Relaxed structures from a DFT study of these cases:
- an O vacancy with added F near the interface of Al2O3 on Si(001)
- an O vacancy near the interface of Al2O3 on Si(001)

They can include metastable forms and reference structures, such as a clean host or a free molecule. Learned potentials proposed many of the starting structures, and made any amorphous part.

A periodic cell (Al54FH4O93Si104, charge -1), relaxed in r2SCAN:
256
Lattice="10.8885 0 0 0 10.8885 0 0.0498 0.3116 31.9149" pbc="T T T"
O 1.431 4.223 0.055
O 4.015 7.099 0.114
Si 8.351 2.567 0.549
Si 0.212 5.272 0.524
Si 5.085 5.918 0.514
Si 5.963 10.41 0.528
Si 10.674 0.429 0.673
Si 2.546 3.17 0.697
Si 3.017 8.254 0.722
Si 7.713 8.758 0.651
Si 6.845 1.331 1.846
Si 1.358 6.95 1.801
Si 6.783 6.962 1.839
Si 9.544 4.151 1.881
Si 9.476 9.691 1.885
Si 1.411 1.534 1.958
Si 4.091 4.335 1.972
Si 4.283 9.66 2.032
Si 2.819 0.151 3.247
Si 5.499 2.838 3.152
Si 8.188 5.583 3.164
Si 0.018 8.307 3.173
Si 10.881 2.846 3.324
Si 2.692 5.654 3.303
Si 8.19 0.132 3.35
Si 5.528 8.252 3.386
Si 6.84 4.213 4.549
Si 4.14 1.538 4.602
Si 1.37 4.243 4.64
Si 9.542 6.954 4.563
Si 1.398 9.667 4.558
Si 9.55 1.495 4.686
Si 4.087 6.946 4.679
Si 6.867 9.637 4.71
Si 0.056 0.123 5.971
Si 5.477 0.158 5.991
Si 2.758 2.877 5.971
Si 8.182 2.889 5.983
Si 0.01 5.612 5.971
Si 5.478 5.556 5.956
Si 2.735 8.334 5.985
Si 8.235 8.282 6.017
Si 1.401 1.5 7.335
Si 4.121 4.226 7.332
Si 9.551 4.246 7.341
Si 6.835 6.922 7.339
Si 1.386 6.964 7.344
Si 4.101 9.684 7.346
Si 9.595 9.667 7.348
Si 6.839 1.519 7.358
Si 2.747 0.144 8.711
Si 8.226 0.147 8.696
Si 0.026 2.866 8.69
Si 5.469 2.884 8.703
Si 2.769 5.596 8.687
Si 8.201 5.591 8.715
Si 0.047 8.326 8.716
Si 5.476 8.309 8.69
Si 4.113 1.513 10.041
Si 1.398 4.234 10.037
Si 6.857 9.67 10.046
Si 9.563 1.511 10.091
Si 6.843 4.231 10.07
Si 4.129 6.945 10.072
Si 9.558 6.984 10.055
Si 1.389 9.678 10.095
Si 5.514 0.184 11.373
Si 2.744 2.853 11.394
Si 8.169 2.862 11.446
Si 0.038 5.619 11.373
Si 5.534 5.615 11.444
Si 2.759 8.303 11.426
Si 8.205 8.324 11.444
Si 0.025 0.145 11.475
Si 4.172 4.176 12.701
Si 9.533 4.298 12.712
Si 4.174 9.7 12.687
Si 1.4 1.522 12.814
Si 6.822 1.49 12.848
Si 1.379 6.94 12.781
Si 6.896 6.97 12.863
Si 9.515 9.692 12.853
Si 2.826 5.524 13.998
Si 10.835 2.943 14.055
Si 5.525 8.436 14.11
Si 2.851 11.008 14.084
Si 5.451 2.866 14.197
Si 8.267 5.575 14.237
Si 10.879 8.292 14.162
Si 8.145 0.156 14.283
Si 1.445 4.194 15.343
Si 4.143 6.98 15.255
Si 1.427 9.689 15.384
Si 9.489 1.669 15.526
Si 4.089 1.488 15.598
Si 6.84 4.194 15.569
Si 9.593 6.966 15.67
Si 6.755 9.705 15.729
Si 0.442 0.617 16.431
Si 2.137 2.306 16.603
Si 5.687 5.916 16.637
Si 2.667 8.145 16.619
Si 0.51 5.814 16.712
Si 7.974 8.125 17.024
Si 5.588 0.448 17.137
Si 7.977 2.729 17.099
O 6.866 6.915 17.244
O 1.564 7.02 17.153
O 6.967 1.391 17.535
H 0.092 0.34 17.85
H 4.891 5.381 17.756
O 3.607 8.724 17.78
O 0.403 5.021 18.122
O 2.156 2.393 18.26
O 8.522 8.79 18.378
O 8.381 3.335 18.512
O 5.182 0.368 18.764
O 1.508 10.078 19.232
Al 1.611 0.898 19.305
Al 0.965 3.681 19.308
Al 3.787 8.249 19.437
Al 7.019 0.875 19.459
O 5.497 7.641 19.526
O 8.782 0.612 19.628
O 2.4 4.742 19.608
O 0.326 2.06 19.746
Al 1.135 6.126 19.667
O 5.27 4.788 19.752
O 7.919 5.601 19.843
Al 6.245 6.137 20.018
O 10.693 7.312 19.994
O 2.262 7.517 19.961
Al 8.672 9.62 19.955
Al 7.73 3.766 20.232
O 6.593 2.345 20.258
Al 0.888 8.838 20.331
O 6.931 10.145 20.343
O 0.045 4.842 20.436
Al 4.396 11.076 20.468
O 2.86 1.049 20.558
Al 3.827 4.463 20.583
Al 9.833 1.55 20.7
Al 9.19 6.58 20.661
O 4.299 9.365 20.714
O 10.217 9.699 20.806
Al 6.062 8.659 20.978
O 8.158 8.101 21.071
O 9.128 3.097 21.27
O 4.151 3.054 21.613
O 6.12 6.717 21.733
O 5.254 0.731 21.899
Al 2.7 2.064 22.016
Al 5.881 2.54 22.015
O 1.597 3.434 21.955
O 6.9 4.119 21.96
O 3.471 5.571 22.003
Al 10.54 4.461 22.102
O 1.418 9.24 22.103
O 10.516 0.924 22.184
O 9.118 5.693 22.223
Al 10.65 9.998 22.557
O 6.249 9.142 22.737
O 7.357 1.686 22.76
Al 4.736 6.487 22.762
Al 6.712 10.937 22.848
Al 2.21 4.745 22.926
Al 8.255 8.425 22.881
O 0.785 5.733 22.965
Al 8.56 2.904 23.149
Al 7.334 5.502 23.05
O 10.04 8.283 23.152
O 8.402 10.203 23.238
O 4.023 7.945 23.32
O 2.024 1.2 23.381
Al 2.474 8.767 23.388
O 10.347 3.315 23.456
Al 0.206 1.669 23.776
Al 0.061 7.012 23.948
O 7.689 7.111 23.932
O 5.337 2.728 23.962
O 5.545 5.535 23.966
Al 5.033 9.218 24.235
O 8.041 4.266 24.273
O 10.857 10.674 24.329
O 2.951 4.085 24.379
F 9.149 1.582 24.451
O 3.266 9.918 24.514
O 5.836 10.845 24.494
O 1.514 7.869 24.596
Al 4.737 4.189 24.655
Al 9.119 10.607 24.855
Al 2.163 0.431 25.058
Al 5.116 1.416 25.067
O 10.315 6.12 25.341
O 0.986 1.95 25.521
Al 8.911 5.044 25.557
Al 7.43 7.685 25.606
O 5.731 8.308 25.631
O 3.47 1.58 25.663
O 8.577 9.05 25.662
Al 2.317 3.105 25.843
Al 1.983 8.366 26.253
O 8.573 0.447 26.446
O 4.494 4.303 26.447
O 7.763 6.088 26.405
O 1.555 10.15 26.459
O 5.889 1.948 26.59
O 1.864 4.855 26.572
O 3.486 7.403 26.735
O 9.868 4.2 26.816
Al 0.29 5.689 26.917
Al 3.419 5.667 27.039
O 0.813 7.449 27.223
Al 7.321 1.279 27.297
Al 5.216 8.091 27.393
Al 8.278 9.724 27.369
Al 4.727 2.818 27.664
O 2.773 2.852 27.74
O 7.274 8.263 27.666
Al 0.443 10.838 27.691
Al 9.664 2.926 27.974
O 10.007 9.661 27.978
Al 7.636 6.559 28.134
O 7.955 2.608 28.205
O 5.671 6.503 28.219
O 10.624 1.481 28.338
O 7.03 10.812 28.349
O 4.667 9.351 28.41
O 9.446 6.854 28.546
Al 10.672 8.082 28.527
O 0.519 5.182 28.689
O 4.434 1.303 28.793
Al 1.924 4.162 28.825
O 3.328 5.26 28.826
O 1.792 10.912 28.943
Al 2.709 1.508 28.956
O 5.594 3.744 28.95
Al 5.422 10.685 29.163
O 7.952 5.196 29.275
Al 5.012 5.38 29.387
Al 7.278 3.613 29.527
Al 9.808 5.363 29.607
O 9.893 3.474 29.672
O 1.65 2.673 29.885
O 0.596 8.507 29.944
Al 10.856 2.044 30.147
Al 1.388 9.916 30.378
O 5.616 10.873 30.892
O 0.371 0.408 31.03
O 5.507 5.565 31.015
O 7.515 3.167 31.166
O 10.264 5.969 31.168
H 8.174 8.699 31.178
H 3.412 2.854 31.537
O 2.601 9.639 31.532
O 9.764 1.972 31.892

A periodic cell (Al54FH4O93Si104, net moment 1 μB), relaxed in r2SCAN:
256
Lattice="10.8885 0 0 0 10.8885 0 0.0498 0.3116 31.9149" pbc="T T T"
O 9.654 1.706 0.023
O 1.412 4.252 0.061
O 3.998 7.14 0.125
Si 0.189 5.296 0.517
Si 5.077 5.967 0.523
Si 5.993 10.44 0.479
Si 10.643 0.495 0.641
Si 8.35 2.629 0.632
Si 7.725 8.776 0.638
Si 2.534 3.202 0.685
Si 2.995 8.299 0.715
Si 1.345 6.976 1.789
Si 6.784 6.997 1.841
Si 6.835 1.348 1.857
Si 1.401 1.563 1.941
Si 9.561 4.19 1.931
Si 9.482 9.723 1.865
Si 4.083 4.362 1.962
Si 4.293 9.704 1.995
Si 5.485 2.858 3.147
Si 2.817 0.177 3.222
Si 8.18 5.617 3.177
Si 0.01 8.333 3.162
Si 8.187 0.144 3.344
Si 0.006 2.867 3.34
Si 2.682 5.678 3.293
Si 5.521 8.29 3.37
Si 6.833 4.229 4.54
Si 1.4 9.686 4.538
Si 4.13 1.557 4.592
Si 1.378 4.263 4.644
Si 9.54 6.982 4.561
Si 9.55 1.507 4.677
Si 4.085 6.971 4.659
Si 6.867 9.654 4.705
Si 5.472 5.574 5.945
Si 0.056 0.133 5.962
Si 5.471 0.175 5.981
Si 2.758 2.891 5.973
Si 8.177 2.902 5.973
Si 10.894 5.629 5.968
Si 8.229 8.298 6.02
Si 2.732 8.351 5.973
Si 1.399 1.507 7.324
Si 6.838 1.529 7.343
Si 4.124 4.237 7.324
Si 9.548 4.254 7.33
Si 6.833 6.929 7.328
Si 1.387 6.977 7.331
Si 4.101 9.694 7.333
Si 9.598 9.677 7.34
Si 2.744 0.15 8.707
Si 8.224 0.155 8.688
Si 0.022 2.87 8.684
Si 5.471 2.891 8.698
Si 2.766 5.602 8.68
Si 8.196 5.595 8.711
Si 0.047 8.331 8.713
Si 5.474 8.314 8.683
Si 4.116 1.513 10.029
Si 1.398 4.234 10.022
Si 9.56 6.982 10.043
Si 6.861 9.67 10.031
Si 9.564 1.51 10.079
Si 6.844 4.229 10.063
Si 4.13 6.945 10.06
Si 1.391 9.678 10.087
Si 5.515 0.179 11.367
Si 2.741 2.852 11.388
Si 8.171 2.857 11.445
Si 0.037 5.612 11.37
Si 5.528 5.611 11.444
Si 2.761 8.298 11.424
Si 8.207 8.321 11.439
Si 0.022 0.141 11.473
Si 4.166 4.168 12.695
Si 9.538 4.286 12.704
Si 4.181 9.688 12.675
Si 1.402 1.516 12.8
Si 6.824 1.482 12.835
Si 1.38 6.93 12.772
Si 6.901 6.96 12.848
Si 9.516 9.683 12.846
Si 2.819 5.514 14.013
Si 10.838 2.931 14.061
Si 5.53 8.423 14.111
Si 2.854 10.994 14.071
Si 5.447 2.856 14.19
Si 8.268 5.559 14.233
Si 10.88 8.273 14.164
Si 8.141 0.141 14.282
Si 4.16 6.957 15.25
Si 1.448 4.168 15.355
Si 1.434 9.674 15.364
Si 9.494 1.643 15.516
Si 4.096 1.465 15.578
Si 6.838 4.179 15.552
Si 9.603 6.932 15.661
Si 6.761 9.685 15.724
Si 0.442 0.584 16.435
Si 2.146 2.267 16.6
Si 2.684 8.137 16.614
Si 0.528 5.795 16.744
Si 5.691 5.895 16.656
Si 7.99 8.092 17.02
Si 5.586 0.431 17.14
Si 7.969 2.703 17.076
O 1.577 7.015 17.117
O 6.867 6.899 17.253
O 6.968 1.37 17.524
H 0.097 0.281 17.849
H 4.903 5.357 17.779
O 3.621 8.707 17.778
O 0.455 5.017 18.166
O 2.196 2.345 18.252
O 8.569 8.746 18.359
O 8.355 3.324 18.483
O 5.175 0.376 18.758
O 1.528 10.029 19.245
Al 1.633 0.85 19.318
Al 1.014 3.63 19.29
Al 3.779 8.237 19.442
Al 7.037 0.848 19.457
O 8.798 0.58 19.614
O 2.459 4.657 19.643
O 5.475 7.593 19.558
O 0.345 2.027 19.701
O 5.364 4.708 19.801
Al 1.171 6.051 19.756
O 7.937 5.57 19.853
Al 8.677 9.584 19.931
Al 6.271 6.117 20.039
O 2.279 7.466 19.966
O 10.719 7.228 20.051
Al 7.715 3.74 20.189
O 6.618 2.295 20.306
Al 0.895 8.783 20.34
O 6.933 10.094 20.262
O 0.152 4.73 20.505
Al 4.426 11.076 20.469
O 2.884 1.037 20.558
Al 3.891 4.416 20.605
Al 9.85 1.54 20.668
Al 9.193 6.545 20.697
O 4.305 9.368 20.694
O 10.213 9.632 20.786
Al 6.05 8.665 20.968
O 8.148 8.059 21.057
O 9.124 3.078 21.197
O 4.155 3.012 21.644
O 6.132 6.634 21.759
O 5.31 0.703 21.904
O 6.971 4.037 22.038
O 3.458 5.515 22.01
O 10.628 0.888 22.085
Al 2.735 1.992 22.056
Al 5.885 2.482 22.081
O 1.419 9.206 22.101
O 1.535 3.292 22.195
Al 10.558 4.368 22.165
O 9.142 5.631 22.231
Al 10.662 9.988 22.517
O 6.245 9.125 22.716
Al 4.714 6.459 22.768
O 7.426 1.645 22.901
Al 8.241 8.387 22.858
Al 6.724 10.91 22.932
Al 8.388 3.095 23.007
Al 2.226 4.697 22.994
O 0.771 5.643 23.031
Al 7.294 5.533 23.099
O 10.038 8.274 23.159
O 4.013 7.937 23.278
O 8.389 10.149 23.25
O 2.113 1.015 23.359
Al 2.464 8.752 23.41
O 10.145 3.116 23.487
Al 0.336 1.654 23.669
O 7.665 7.112 23.915
O 5.353 2.713 23.971
O 5.535 5.525 23.972
Al 0.041 6.975 23.978
O 8.03 4.349 24.288
Al 5.021 9.18 24.258
O 10.745 10.768 24.272
O 3.006 4.099 24.434
O 5.794 10.817 24.501
O 1.49 7.861 24.595
O 3.267 9.833 24.603
Al 4.786 4.177 24.718
Al 9.162 10.276 24.859
Al 2.25 0.445 25.098
Al 5.171 1.417 25.124
O 1.061 2 25.396
O 10.307 6.099 25.355
Al 7.422 7.59 25.621
O 5.746 8.269 25.614
O 3.52 1.58 25.681
Al 8.929 4.975 25.652
O 8.704 8.804 25.705
Al 2.348 3.14 25.888
O 8.457 0.271 26.192
Al 1.995 8.409 26.246
F 8.624 2.629 26.289
O 7.726 6.025 26.432
O 1.51 10.205 26.42
O 4.535 4.332 26.487
O 5.941 2.006 26.602
O 1.88 4.898 26.628
O 3.485 7.438 26.739
O 9.933 4.432 27.039
Al 0.306 5.774 26.991
Al 3.459 5.705 27.082
Al 7.488 1.395 27.169
O 0.794 7.542 27.223
Al 8.231 9.705 27.33
Al 5.237 8.116 27.406
Al 4.789 2.844 27.706
O 2.791 2.875 27.721
O 7.233 8.247 27.652
Al 0.408 10.879 27.677
Al 9.522 2.968 27.909
O 9.967 9.717 27.958
O 10.602 1.544 28.24
O 5.644 6.513 28.221
Al 7.627 6.548 28.153
O 7.067 10.853 28.2
O 4.694 9.41 28.381
O 7.923 2.443 28.534
Al 10.632 8.141 28.536
O 9.418 6.904 28.566
O 4.45 1.332 28.782
Al 1.922 4.218 28.813
O 0.604 5.348 28.796
Al 2.725 1.534 28.929
O 3.349 5.279 28.851
O 1.769 10.955 28.92
O 5.593 3.77 29.017
Al 5.503 10.746 29.084
O 7.95 5.188 29.275
Al 5.018 5.404 29.415
O 9.934 3.521 29.637
Al 7.264 3.621 29.641
Al 9.827 5.382 29.589
O 1.668 2.703 29.851
Al 10.869 2.088 30.029
O 0.534 8.584 29.961
Al 1.356 9.979 30.37
O 5.703 10.911 30.833
O 0.333 0.49 30.994
O 5.521 5.63 31.032
O 10.201 5.981 31.194
H 8.192 8.696 31.175
O 7.481 3.355 31.32
H 3.4 2.885 31.528
O 2.559 9.689 31.539

A periodic cell (Al54FH4O93Si104, charge -1), relaxed in r2SCAN:
256
Lattice="10.8885 0 0 0 10.8885 0 0.0498 0.3116 31.9149" pbc="T T T"
O 9.682 1.715 0
O 1.426 4.259 0.057
O 4.015 7.142 0.123
Si 0.203 5.303 0.521
Si 5.093 5.969 0.528
Si 6.005 10.445 0.483
Si 10.661 0.496 0.646
Si 8.371 2.632 0.63
Si 7.737 8.781 0.643
Si 2.546 3.208 0.688
Si 3.011 8.3 0.718
Si 1.361 6.981 1.794
Si 6.799 6.999 1.845
Si 6.855 1.351 1.857
Si 1.416 1.567 1.945
Si 9.578 4.193 1.934
Si 9.496 9.729 1.871
Si 4.098 4.365 1.965
Si 4.307 9.708 1.998
Si 5.503 2.862 3.149
Si 2.832 0.181 3.226
Si 8.196 5.619 3.18
Si 0.025 8.338 3.166
Si 8.202 0.148 3.35
Si 0.021 2.87 3.344
Si 2.699 5.681 3.297
Si 5.535 8.294 3.373
Si 6.848 4.234 4.547
Si 1.415 9.692 4.545
Si 4.146 1.562 4.597
Si 9.554 6.986 4.567
Si 9.564 1.513 4.685
Si 1.393 4.268 4.651
Si 4.099 6.975 4.665
Si 6.879 9.659 4.711
Si 5.486 5.579 5.948
Si 0.07 0.139 5.965
Si 5.486 0.179 5.985
Si 2.773 2.896 5.976
Si 8.191 2.906 5.978
Si 0.021 5.633 5.97
Si 8.243 8.303 6.021
Si 2.746 8.354 5.976
Si 1.413 1.514 7.332
Si 4.137 4.243 7.331
Si 9.562 4.26 7.337
Si 6.846 6.935 7.337
Si 1.4 6.982 7.339
Si 4.114 9.699 7.339
Si 9.61 9.683 7.346
Si 6.851 1.535 7.353
Si 2.758 0.154 8.708
Si 8.238 0.16 8.69
Si 0.036 2.876 8.685
Si 5.483 2.897 8.7
Si 2.78 5.607 8.681
Si 8.211 5.6 8.712
Si 0.06 8.337 8.713
Si 5.486 8.32 8.684
Si 4.127 1.52 10.036
Si 1.409 4.241 10.03
Si 6.872 9.677 10.038
Si 9.576 1.517 10.086
Si 6.857 4.237 10.069
Si 4.142 6.952 10.067
Si 9.572 6.99 10.05
Si 1.402 9.685 10.093
Si 5.527 0.186 11.366
Si 2.753 2.857 11.385
Si 8.183 2.862 11.442
Si 0.049 5.621 11.37
Si 5.543 5.619 11.44
Si 2.77 8.303 11.421
Si 8.218 8.327 11.437
Si 0.035 0.147 11.472
Si 4.176 4.179 12.694
Si 9.548 4.294 12.708
Si 4.191 9.694 12.677
Si 1.413 1.524 12.806
Si 6.837 1.487 12.841
Si 1.391 6.938 12.78
Si 6.912 6.969 12.855
Si 9.528 9.686 12.85
Si 2.833 5.52 14.002
Si 10.85 2.941 14.055
Si 5.539 8.427 14.103
Si 2.864 11 14.065
Si 5.459 2.864 14.177
Si 8.279 5.568 14.229
Si 10.889 8.281 14.163
Si 8.155 0.147 14.278
Si 4.163 6.971 15.254
Si 1.456 4.187 15.355
Si 1.446 9.679 15.37
Si 9.507 1.655 15.518
Si 4.107 1.475 15.573
Si 6.842 4.188 15.553
Si 9.61 6.941 15.672
Si 6.77 9.686 15.724
Si 0.463 0.603 16.421
Si 2.162 2.285 16.582
Si 5.698 5.904 16.646
Si 2.689 8.141 16.609
Si 0.535 5.806 16.738
Si 7.992 8.097 17.013
Si 5.596 0.433 17.117
Si 7.976 2.713 17.061
O 1.585 7.021 17.141
O 6.869 6.903 17.273
O 6.979 1.374 17.521
H 0.136 0.313 17.844
H 4.902 5.368 17.767
O 3.622 8.713 17.783
O 2.196 2.358 18.242
O 0.46 5.027 18.17
O 8.565 8.748 18.364
O 8.349 3.324 18.482
O 5.187 0.382 18.747
Al 1.633 0.854 19.294
Al 1.033 3.63 19.268
O 1.529 10.03 19.257
Al 7.042 0.859 19.431
Al 3.771 8.248 19.442
O 8.804 0.586 19.609
O 2.476 4.659 19.636
O 5.466 7.597 19.578
O 0.353 2.036 19.699
Al 1.174 6.051 19.739
O 5.385 4.703 19.808
O 7.942 5.576 19.853
Al 8.678 9.595 19.923
Al 6.277 6.125 20.035
O 2.278 7.468 19.979
O 10.72 7.225 20.053
Al 7.707 3.744 20.174
O 6.619 2.291 20.308
Al 0.893 8.782 20.34
O 6.936 10.112 20.268
Al 4.436 0.201 20.447
O 2.89 1.047 20.537
O 0.183 4.72 20.511
Al 3.902 4.418 20.598
Al 9.854 1.554 20.655
Al 9.187 6.56 20.692
O 4.304 9.384 20.689
O 10.209 9.628 20.79
Al 6.046 8.688 20.959
O 8.14 8.066 21.057
O 9.121 3.089 21.192
O 4.157 3.015 21.643
O 6.143 6.613 21.768
O 5.299 0.708 21.906
Al 2.749 1.976 22.048
O 6.97 4.035 22.041
O 3.459 5.508 22.012
O 10.63 0.896 22.073
Al 5.886 2.483 22.076
O 1.418 9.207 22.103
O 1.533 3.258 22.234
Al 10.546 4.376 22.156
O 9.144 5.644 22.226
Al 10.666 9.996 22.512
O 6.238 9.127 22.713
Al 4.714 6.457 22.764
O 7.422 1.647 22.904
Al 8.241 8.393 22.855
Al 6.718 10.913 22.926
Al 8.381 3.099 23.002
Al 2.225 4.685 22.992
O 0.771 5.635 23.034
Al 7.288 5.541 23.091
O 10.037 8.28 23.161
O 4.013 7.938 23.272
O 8.381 10.152 23.255
O 2.13 0.99 23.35
Al 2.462 8.751 23.408
O 10.135 3.124 23.481
Al 0.355 1.679 23.639
O 7.667 7.118 23.915
O 5.352 2.717 23.975
O 5.532 5.534 23.981
Al 0.04 6.974 23.97
O 8.027 4.358 24.285
Al 5.02 9.178 24.257
O 10.748 10.78 24.263
O 3.011 4.106 24.438
O 5.785 10.818 24.498
O 1.489 7.856 24.59
O 3.26 9.816 24.626
Al 4.788 4.182 24.72
Al 9.167 10.286 24.855
Al 2.241 0.446 25.094
Al 5.167 1.419 25.125
O 1.066 2.014 25.374
O 10.305 6.104 25.352
Al 8.929 4.978 25.648
Al 7.427 7.595 25.618
O 5.749 8.272 25.614
O 3.516 1.578 25.684
O 8.705 8.813 25.706
Al 2.351 3.145 25.885
O 8.462 0.279 26.193
Al 2 8.419 26.235
F 8.62 2.638 26.289
O 7.73 6.031 26.433
O 1.499 10.214 26.42
O 4.537 4.334 26.491
O 5.938 2.006 26.604
O 1.883 4.905 26.624
O 3.487 7.442 26.741
O 9.938 4.434 27.034
Al 0.309 5.779 26.985
Al 3.458 5.708 27.083
Al 7.489 1.402 27.169
O 0.798 7.549 27.214
Al 8.233 9.712 27.328
Al 5.239 8.12 27.406
Al 4.79 2.848 27.71
O 2.788 2.88 27.723
O 7.235 8.253 27.654
Al 0.407 10.883 27.688
Al 9.527 2.974 27.912
O 9.965 9.721 27.963
O 10.6 1.547 28.25
O 5.645 6.518 28.222
Al 7.63 6.555 28.153
O 7.068 10.859 28.198
O 4.699 9.416 28.38
O 7.926 2.45 28.534
Al 10.638 8.144 28.53
O 9.422 6.91 28.565
O 4.448 1.338 28.786
Al 1.92 4.221 28.822
O 0.607 5.357 28.791
Al 2.722 1.541 28.933
O 3.35 5.281 28.853
O 1.775 10.956 28.919
O 5.596 3.774 29.018
Al 5.506 10.753 29.089
O 7.954 5.196 29.275
Al 5.021 5.408 29.418
O 9.938 3.533 29.633
Al 7.269 3.628 29.643
Al 9.833 5.391 29.592
O 1.662 2.706 29.855
O 0.548 8.585 29.95
Al 10.859 2.096 30.053
Al 1.369 9.978 30.371
O 5.715 10.917 30.834
O 0.349 0.484 30.997
O 5.532 5.633 31.031
O 10.216 5.987 31.194
H 8.203 8.704 31.178
O 7.499 3.358 31.318
H 3.406 2.893 31.524
O 2.578 9.683 31.53
